Relaxed crystal structures

Pr2TeO6 (P212121), relaxed in r2SCAN:
{"group": "P2_12_12_1", "cell": {"a": 5.488, "b": 9.416, "c": 10.291}, "sites": [["Pr", "4a", 0.0272, 0.1044, 0.0416], ["Pr", "4a", 0.0319, 0.2174, 0.6382], ["Te", "4a", 0.0425, 0.4955, 0.1421], ["O", "4a", 0.0656, 0.8525, 0.4786], ["O", "4a", 0.165, 0.9457, 0.2169], ["O", "4a", 0.1777, 0.6351, 0.2556], ["O", "4a", 0.1953, 0.6374, 0.6756], ["O", "4a", 0.2177, 0.1107, 0.4348], ["O", "4a", 0.2481, 0.5855, 0.0096]]}

PrAlTeO6 (P-31c), relaxed in r2SCAN:
{"group": "P-31c", "cell": {"a": 5.063, "c": 10.36}, "sites": [["Pr", "2b", 0, 0, 0], ["Al", "2c", "1/3", "2/3", 0.25], ["Te", "2d", "2/3", "1/3", 0.25], ["O", "12i", 0.0018, 0.3761, 0.1468]]}
